Relaxed structures: amorphous Y49Zr30Hf21 oxide

A learned potential made each cell by melting and quenching, and DFT then relaxed it at 0 K.

A cell of the glass, with its volume free (Hf8O65Y18Zr11), relaxed in r2SCAN+rVV10:
102
Lattice="11.2209 0 0 0 11.2209 0 0 0 11.2209" pbc="T T T"
O 1.621 0.234 0.075
O 5.814 2.266 0.187
O 5.006 10.217 0.153
O 5.206 7.334 0.641
Hf 1.817 2.224 0.733
O 9.45 4.039 0.857
Hf 0.046 4.92 0.87
O 4.136 4.869 1.049
O 7.586 8.603 0.964
O 10.294 10.304 0.998
Zr 5.974 4.076 1.14
O 7.639 0.389 1.29
Y 9.573 1.799 1.289
O 1.454 8.538 1.305
Y 3.673 8.821 1.367
O 7.384 5.381 1.661
Y 5.092 0.929 1.931
O 3.333 2.289 2.017
O 1.466 3.992 2.023
Hf 8.598 10.034 1.969
O 0.356 1.508 2.152
Y 1.038 10.567 2.157
O 3.335 10.741 2.351
O 10.64 5.918 2.486
Y 6.485 7.305 2.572
O 5.589 3.123 2.86
Zr 3.317 4.255 2.856
Zr 8.923 4.86 3.015
O 8.998 2.821 3.127
O 2.514 6.187 3.406
O 4.575 8.326 3.378
O 9.39 0.115 3.537
O 5.193 5.702 3.608
O 8.291 6.769 3.695
O 7.643 9.275 3.685
O 5.801 11.212 3.691
O 10.554 8.424 4.206
O 1.626 9.855 4.193
Y 0.542 6.418 4.367
Y 10.61 2.278 4.471
Y 3.878 10.219 4.534
Zr 7.529 0.092 4.663
O 10.715 4.513 4.695
O 3.539 3.839 4.834
O 7.922 4.6 4.83
Hf 3.928 6.874 4.751
Y 5.949 3.899 4.957
Zr 8.723 8.085 5.043
Hf 0.007 10.033 5.3
O 6.798 1.836 5.427
O 0.542 0.727 5.539
O 9.126 10.068 5.883
O 3.779 0.694 6.032
O 2.339 6.168 6.016
O 3.804 8.521 5.997
O 5.045 5.865 6.308
O 6.422 10.56 6.266
O 9.607 2.497 6.44
O 10.013 6.892 6.408
Y 9.324 4.683 6.467
Zr 3.294 4.514 6.73
O 7.416 8.047 6.716
O 0.736 8.958 6.803
Zr 5.512 1.122 6.857
O 4.977 3.17 7.107
Y 1.834 1.113 7.213
O 1.806 3.324 7.366
Zr 6.397 6.657 7.731
Zr 7.917 9.977 7.683
O 7.567 5.116 7.79
Y 2.793 8.386 7.946
O 7.979 0.732 7.994
Hf 10.816 7.883 8.013
O 2.717 10.543 8.328
O 0.034 1.084 8.484
Zr 9.477 2.138 8.453
O 10.101 4.181 8.615
O 1.104 6.669 8.552
O 9.6 9.373 8.618
O 5.262 1.031 8.886
O 3.519 4.939 8.863
O 5.015 7.484 9.026
Y 1.1 4.478 9.137
Y 5.009 3.196 9.374
O 6.896 9.952 9.417
O 7.738 2.938 9.527
O 7.578 7.122 9.546
O 0.686 8.927 9.518
Y 8.397 5.02 9.98
Y 3.574 0.097 10.082
Y 10.976 10.812 10.053
Y 7.157 0.834 10.249
O 3.099 2.281 10.272
O 9.376 1.061 10.384
O 5.886 4.967 10.378
O 3.025 7.949 10.414
Zr 4 6.095 10.543
Hf 6.41 8.398 10.544
O 10.605 6.3 10.7
O 0.454 3.26 10.872
Hf 1.07 7.548 10.853
O 1.907 5.659 11.049

A cell of the glass, with its volume free (Hf7O63Y18Zr11), relaxed in r2SCAN+rVV10:
99
Lattice="10.8319 0 0 0 10.8319 0 0 0 10.8319" pbc="T T T"
O 9.193 9.603 0.037
O 7.919 7.087 0.122
O 4.589 2.832 0.2
O 0.949 6.249 0.635
Zr 4.901 6.246 0.703
Y 6.941 9.104 0.676
Hf 9.866 0.568 0.844
Y 10.037 7.625 0.771
Y 3.366 9.493 0.802
Zr 7.866 4.999 0.912
Y 6.273 1.575 1.035
O 3.326 5.317 1.437
Y 0.364 4.282 1.477
O 1.414 8.503 1.546
O 10.135 2.449 1.603
O 5.222 10.296 1.775
O 2.068 2.65 1.953
O 7.615 3.268 1.99
O 9.368 5.8 2.018
O 4.116 7.708 2.048
O 6.103 5.415 2.149
O 8.1 0.349 2.157
Zr 2.218 6.725 2.524
O 2.479 10.657 2.46
O 10.768 0.255 2.701
O 9.65 8.646 2.776
O 5.266 2.354 2.887
O 6.946 8.464 2.859
Y 3.585 3.912 3.107
O 1.408 4.925 3.284
Zr 0.846 9.299 3.333
Hf 1.648 1.352 3.433
Y 9.138 2.072 3.524
Zr 5.027 9.046 3.512
Zr 6.808 4.124 3.802
O 0.577 7.229 3.808
Hf 8.284 9.84 3.778
Y 9.057 6.627 4.092
O 2.675 8.388 4.16
O 8.944 4.223 4.301
O 3.368 5.914 4.408
O 6.469 10.41 4.545
Hf 5.194 1.346 4.646
O 3.092 2.205 4.58
O 0.201 2.267 4.737
O 7.147 2.275 4.763
O 5.068 4.073 4.817
O 4.059 10.491 4.761
O 6.947 5.855 4.932
O 1.317 10.59 4.944
O 9.306 0.275 5.002
O 5.215 7.972 5.187
O 8.635 8.466 5.413
Hf 1.687 6.558 5.511
Zr 5.028 5.951 5.78
O 10.299 6.324 5.934
Y 10.391 4.102 6.044
Hf 2.944 9.394 6.001
Zr 0.032 0.783 6.365
O 1.116 8.348 6.415
O 4.977 1.809 6.553
Y 6.648 8.954 6.554
Y 2.967 3.078 6.688
O 1.593 4.94 6.709
O 3.279 7.178 6.778
Y 7.317 2.331 6.972
Zr 10.014 8.062 7.103
O 2.162 0.06 7.296
O 0.703 2.474 7.308
O 4.554 4.607 7.329
O 6.864 0.106 7.426
O 9.229 1.429 7.547
O 8.767 4.161 7.574
O 4.46 9.425 7.568
O 5.969 6.927 7.658
O 10.523 9.978 7.913
O 8.212 8.383 8.097
Y 4.964 0.63 8.543
Zr 4.273 7.599 8.574
O 3.445 2.539 8.715
Y 8.031 6.141 8.824
O 10.332 6.866 8.757
O 6.333 2.579 8.874
Y 8.426 10.614 8.897
Hf 1.508 10.135 8.986
Y 9.978 2.917 9.147
Zr 4.933 3.897 9.237
Y 1.442 5.88 9.397
O 2.27 8.324 9.401
O 3.735 5.851 9.68
O 3.19 0.07 9.969
O 1.056 3.786 10.114
O 6.307 5.19 10.237
O 6.436 10.776 10.177
O 0.62 0.619 10.302
O 8.753 1.51 10.316
O 9.127 4.635 10.272
O 5.086 8.087 10.461
Y 2.484 2.127 10.664

A cell of the glass, with its volume free (Hf8O65Y18Zr11), relaxed in r2SCAN+rVV10:
102
Lattice="11.0972 0 0 0 11.0972 0 0 0 11.0972" pbc="T T T"
O 2.727 7.724 0.006
Hf 2.997 1.45 0.27
O 9.807 9.799 0.411
O 7.514 4.463 0.521
Zr 5.63 10.989 0.559
Y 3.494 4.56 0.7
O 0.925 1.447 0.841
O 5.019 8.914 0.813
O 10.294 3.967 0.948
O 9.121 1.453 0.954
O 0.105 7.052 1.038
O 7.44 10.184 1.004
O 8.239 7.35 1.331
O 4.873 6.232 1.489
Zr 2.894 9.214 1.478
O 1.002 9.683 1.597
O 3.78 0.003 1.65
O 3.71 2.643 1.78
Hf 0.48 5.271 1.844
O 6.394 1.297 1.946
Hf 10.56 2.245 2.135
Y 6.624 8.38 2.447
Y 10.174 8.468 2.361
Zr 8.233 0.295 2.518
O 2.403 5.294 2.531
Y 6.878 3.891 2.596
O 10.318 0.566 3.199
O 0.265 3.703 3.341
O 3.145 8.261 3.266
O 8.754 3.055 3.398
O 10.685 6.273 3.438
O 8.347 9.406 3.402
Y 4.545 1.194 3.461
Zr 3.958 6.352 3.468
O 5.492 10.139 3.582
O 7.883 5.561 3.665
O 5.361 4.997 4.057
O 0.183 8.914 4.208
O 5.525 7.563 4.311
O 7.697 0.667 4.359
O 5.997 2.596 4.433
Hf 9.662 4.765 4.489
Y 0.653 10.888 4.864
O 3.107 10.961 4.857
O 3.507 2.61 4.971
Y 1.669 3.836 5.032
Zr 4.363 9.375 5.095
O 2.965 5.751 5.181
Y 0.934 7.278 5.26
Zr 6.941 6.186 5.413
Zr 7.81 2.332 5.513
Y 7.874 10.044 5.614
O 0.916 1.85 5.749
Hf 4.919 3.825 5.716
O 0.216 5.213 5.83
O 9.579 3.168 5.984
O 8.853 5.854 5.97
O 6.95 4.127 6.209
O 7.396 7.912 6.341
O 9.91 10.715 6.273
O 2.925 8.252 6.35
O 5.734 9.945 6.521
Y 2.821 1.494 6.901
O 5.31 5.756 6.906
O 7.674 1.035 6.977
O 10.804 7.731 7.042
O 1.183 10.487 7.176
O 2.686 3.999 7.265
Y 10.568 1.686 7.439
Y 3.279 6.32 7.424
O 5.117 2.774 7.515
Y 10.029 5.572 7.743
Zr 10.539 9.497 7.825
O 3.922 0.096 8.017
Y 6.471 8.537 8.187
Y 5.91 0.859 8.371
O 1.402 1.893 8.507
Y 2.728 9.595 8.499
Y 6.068 4.528 8.593
O 1.329 5.985 8.554
O 8.572 9.392 8.574
O 10.6 3.606 8.834
O 4.312 7.999 8.797
Zr 1.579 3.835 9.033
O 8.137 4.783 9.066
O 10.25 0.241 9.348
O 0.683 8.99 9.523
O 6.373 10.186 9.745
O 7.687 1.408 9.778
O 4.369 5.411 9.826
O 9.924 6.626 9.802
O 6.647 7.035 9.915
Hf 8.413 10.642 10.197
O 2.946 3.094 10.287
Zr 0.793 7.029 10.259
Y 8.945 3.091 10.417
O 4.827 1.23 10.454
O 2.454 10.633 10.6
Hf 4.712 7.247 10.66
Hf 8.22 6.214 10.834
O 1.452 5.099 11.029
Zr 0.397 10.718 10.957

A cell of the glass, with its volume free (Hf8O65Y18Zr11), relaxed in r2SCAN+rVV10:
102
Lattice="11.0263 0 0 0 11.0263 0 0 0 11.0263" pbc="T T T"
O 5.658 6.8 0.098
O 2.617 6.361 0.17
Hf 9.691 8.843 0.244
Zr 1.961 2.266 0.521
O 7.98 4.554 0.48
O 2.576 9.167 0.748
O 0.275 7.762 0.796
Hf 9.706 0.762 1.007
O 10.992 2.304 0.992
O 8.116 10.313 1.038
Y 6.771 2.775 1.136
O 8.332 7.567 1.323
O 10.851 10.166 1.436
O 5.14 4.466 1.591
Zr 7.047 5.972 1.553
O 3.12 0.812 1.671
Y 0.72 5.88 1.66
O 5.185 9.851 1.782
Y 3.982 7.828 1.862
O 1.761 3.732 1.993
Zr 1.666 10.318 2.282
O 9.163 1.916 2.629
Y 7.101 9.084 2.634
O 10.3 4.653 2.79
O 2.531 6.468 2.973
O 5.811 7.242 2.965
O 6.584 1.707 3.08
Zr 0.062 2.881 3.17
O 7.363 4.798 3.204
O 1.056 0.984 3.277
Y 4.625 0.421 3.45
Y 3.368 4.431 3.375
O 2.978 9.252 3.352
O 8.977 10.087 3.439
Zr 8.28 0.813 4.069
O 10.691 7.174 4.071
O 4.357 2.605 4.232
Y 9.082 5.616 4.357
O 1.602 3.502 4.522
O 7.998 7.682 4.498
O 0.57 9.668 4.546
O 6.464 10.472 4.451
Y 1.807 7.748 4.626
Y 6.282 3.545 4.763
Zr 9.678 8.773 4.886
O 10.185 1.51 4.969
O 4.465 5.361 5.19
O 2.948 0.338 5.277
Hf 0.94 0.469 5.343
Y 6.027 7.094 5.366
O 9.963 3.981 5.62
O 7.593 1.9 5.723
O 7.373 5.231 5.89
O 1.642 5.997 5.904
O 8.828 10.477 6.069
O 3.494 7.986 6.186
Y 3.523 2.321 6.259
Hf 0.88 4.222 6.283
Hf 6.801 10.646 6.504
O 1.263 2.117 6.68
O 5.095 0.577 6.765
Hf 9.269 2.377 6.751
O 9.96 8.129 6.815
O 5.493 3.372 6.963
Zr 3.493 6.05 7.007
O 6.204 8.863 6.973
Y 3.483 9.97 7.207
O 1.118 10.524 7.286
O 2.588 4.149 7.445
O 5.561 6.408 7.498
Zr 6.858 4.816 7.854
O 10.251 1.248 8.034
O 10.913 4.585 8.058
Y 9.86 10.038 8.109
O 8.326 3.391 8.201
O 7.414 0.544 8.276
O 3.327 1.251 8.378
Y 10.189 6.688 8.386
Hf 1.28 1.167 8.61
O 1.462 6.705 8.602
Y 5.519 1.932 8.652
O 8.043 6.181 8.796
O 3.71 5.722 8.997
Y 6.421 7.844 9.083
O 3.059 9.16 9.187
Zr 1.701 4.804 9.403
O 10.853 8.521 9.522
O 5.879 3.979 9.638
O 8.254 8.953 9.588
O 0.878 2.836 9.686
O 5.723 9.8 9.764
Y 9.591 3.64 10.113
Hf 1.74 8.008 10.197
O 9.754 10.811 10.225
Zr 7.384 10.891 10.214
O 1.805 0.505 10.463
O 3.108 3.605 10.587
O 0.041 5.236 10.608
Zr 4.542 5.085 10.683
O 5.748 1.221 10.774
O 8.355 1.831 10.902
Y 3.997 10.61 10.85

A cell of the glass, with its volume free (Hf8O65Y18Zr11), relaxed in r2SCAN+rVV10:
102
Lattice="11.1713 0 0 0 11.1713 0 0 0 11.1713" pbc="T T T"
O 10.504 6.236 0.126
Y 10.072 10.123 0.051
Hf 8.711 7.234 0.347
Hf 7.662 1.218 0.443
O 8.948 2.903 0.802
Hf 2.377 10.277 0.842
O 1.956 8.214 0.918
O 3.97 3.655 1.047
Zr 0.956 6.469 1.127
O 7.068 8.121 1.072
Zr 5.642 9.688 1.23
O 0.947 4.26 1.33
O 6.48 2.982 1.358
O 9.907 8.359 1.644
O 8.865 11.13 1.566
O 6.197 0.531 1.796
O 8.305 5.731 1.799
O 4.574 7.866 1.798
O 3.796 10.464 2.203
O 0.869 10.859 2.257
Hf 8.053 3.742 2.444
Y 6.177 6.614 2.501
O 2.428 2.256 2.833
Y 4.651 2.921 2.922
O 0.446 6.041 3.101
Y 10.029 10.121 3.152
Zr 1.465 4.146 3.255
O 6.157 9.521 3.365
O 8.07 1.935 3.49
O 6.317 4.489 3.477
O 3.428 4.711 3.473
Zr 6.84 0.311 3.691
Y 9.574 6.579 3.673
Y 3.896 9.052 3.856
Zr 1.458 0.864 3.968
O 2.49 7.469 4.088
O 8.92 4.428 4.197
O 7.571 6.863 4.34
O 0.377 2.834 4.392
O 5.235 1.118 4.585
O 5.135 7.248 4.61
O 10.447 8.598 4.608
O 10.768 0.383 4.708
O 8.237 10.356 4.719
O 2.602 10.646 4.881
Zr 3.621 6.024 5.031
Y 9.396 2.366 5.286
O 1.598 5.047 5.303
Hf 7.065 4.995 5.421
Y 6.92 8.63 5.411
Y 0.837 7.32 5.475
O 2.519 1.883 5.808
O 5.08 4.818 5.963
O 10.014 6.351 5.974
O 4.932 9.622 5.96
Zr 4.044 0.389 6.177
O 7.529 3.262 6.2
Hf 1.264 3.343 6.323
Y 9.942 10.2 6.356
O 2.77 7.06 6.693
O 8.874 0.908 7.042
O 10.72 2.842 7.035
O 7.422 6.231 7.129
O 8.398 8.875 7.308
O 4.789 1.759 7.479
O 0.149 8.403 7.486
O 0.183 0.022 7.789
Y 4.275 3.853 7.797
Zr 9.446 6.902 7.753
Y 4.233 8.4 7.766
O 2.153 4.16 7.879
O 3.207 10.543 7.945
Y 7.112 1.998 7.983
O 6.281 10.977 8.156
Zr 10.239 1.598 8.641
O 10.788 5.731 8.633
Y 1.759 6.167 8.646
Zr 1.366 9.756 8.559
O 4.358 6.205 8.693
O 6.176 4.09 8.871
O 8.806 2.952 9.043
Zr 6.414 6.084 9.03
O 6.136 8.208 8.985
Hf 7.471 9.743 9.076
O 2.548 8.185 9.178
Y 4.515 0.569 9.612
O 3.896 2.907 9.769
O 8.327 6.088 9.785
O 8.947 0.331 9.901
O 0.234 2.646 9.939
O 9.062 8.645 10.033
O 6.3 1.835 10.204
Y 9.926 4.261 10.347
O 0.874 10.171 10.41
O 2.22 5.8 10.783
O 6.744 10.473 10.835
Hf 5.438 3.664 10.893
Y 3.839 7.311 10.95
O 4.156 9.652 10.876
O 2.781 0.814 11.038
Y 2.164 2.91 11.142
O 5.714 5.724 11.071

A cell of the glass, with its volume free (Hf7O63Y18Zr11), relaxed in r2SCAN+rVV10:
99
Lattice="10.9754 0 0 0 10.9754 0 0 0 10.9754" pbc="T T T"
Y 10.264 6.957 0.047
Y 3.864 6.816 0.219
O 4.732 8.916 0.236
Hf 3.641 2.988 0.273
Hf 0.61 10.114 0.269
Y 10.433 2.664 0.601
O 5.506 3.564 0.577
Zr 3.838 10.673 0.755
O 1.625 3.052 0.926
O 10.744 5 1.098
Y 6.875 1.975 1.176
O 8.492 3.552 1.164
O 1.731 6.822 1.209
O 3.403 4.816 1.343
O 8.404 6.281 1.437
O 5.764 0.005 1.485
O 5.733 6.283 1.471
O 10.663 8.757 1.522
O 10.918 0.641 1.731
O 3.657 1.56 1.834
O 2.155 10.05 1.782
O 7.705 9.063 1.922
Zr 1.54 4.949 2.182
O 7.983 0.747 2.635
Y 1.689 1.621 2.693
Zr 9.377 4.92 2.728
Hf 6.985 7.277 2.658
Y 9.561 10.182 2.801
Y 1.466 8.199 2.933
O 6.356 3.101 3.049
O 10.901 3.287 2.987
Y 4.748 4.579 3.106
Hf 6.555 10.404 3.231
O 5.505 8.684 3.275
O 0.22 6.018 3.72
O 2.971 6.461 3.698
O 2.594 3.788 3.849
O 8.424 6.545 3.961
O 5.786 6.274 4.142
O 10.923 9.304 4.333
O 8.61 3.89 4.356
O 2.867 9.11 4.441
O 8.115 9.622 4.545
O 5.817 0.657 4.725
Zr 4.306 7.746 4.712
O 1.414 1.402 4.815
Zr 7.008 2.463 4.792
O 8.719 1.295 5.108
Y 10.458 2.599 5.081
O 5.224 3.687 5.293
Y 9.933 7.493 5.337
Y 1.908 5.638 5.508
Y 7.225 5.419 5.574
Y 3.357 2.51 5.658
Y 1.501 10.299 5.719
O 5.486 8.74 6.122
Hf 8.783 10.563 6.195
O 3.405 0.399 6.365
O 0.89 7.427 6.372
O 3.64 6.877 6.488
Zr 5.296 10.66 6.549
O 10.621 0.316 6.641
O 7.371 3.436 6.675
O 0.182 3.941 6.702
O 8.959 6.091 6.793
O 2.924 4.23 6.912
O 9.188 8.757 7.081
O 7.181 0.078 7.246
O 6.334 6.275 7.356
O 5.092 1.8 7.709
O 1.729 9.928 7.865
Y 5.104 4.355 8.034
O 1.815 1.887 8.122
O 9.018 1.923 8.056
Y 9.167 4.24 8.055
Zr 4.898 7.692 8.056
Zr 1.422 7.907 8.338
O 4.519 9.91 8.287
Zr 8.19 7.465 8.37
Zr 10.86 1.243 8.455
Hf 7.038 1.761 8.511
Zr 1.53 4.09 8.48
Hf 3.189 0.405 8.587
O 6.572 8.539 8.802
O 0.816 5.923 8.885
O 6.973 3.63 9.226
O 3.171 7.591 9.173
O 10.835 3.2 9.401
O 3.292 3.959 9.499
O 8.744 5.806 9.543
O 5.248 6.044 9.603
O 0.421 8.552 9.931
O 8.69 8.344 10.138
O 10.48 0.491 10.207
O 7.242 0.76 10.2
O 4.179 1.224 10.248
O 2.277 10.672 10.283
Y 6.928 9.574 10.743
Y 7.01 5.136 10.933
